Relaxed structures from a DFT study of gaseous InOBr; name: bromooxoindium

They can include metastable forms and fragments. An ion may have rearranged or come apart. Learned potentials proposed many of the starting structures.

The neutral form of InOBr (1 Br, 1 In and 1 O atoms, singlet), relaxed in ωB97X-D3(BJ):
3
pbc="F F F"
In 0.174 -0.016 0.065
O 1.879 -0.175 0.69
Br -2.053 0.191 -0.755

The cation of InOBr (1 Br, 1 In and 1 O atoms, charge +1, doublet), relaxed in ωB97X-D3(BJ):
3
pbc="F F F"
In 0.998 -0.747 -1.798
O -0.092 0.093 0.214
Br -0.906 0.654 1.584

The anion of InOBr (1 Br, 1 In and 1 O atoms, charge -1, doublet), relaxed in ωB97X-D3(BJ):
3
pbc="F F F"
In 0.546 0.501 -0.312
O 1.519 -0.576 0.987
Br -2.065 0.076 -0.675
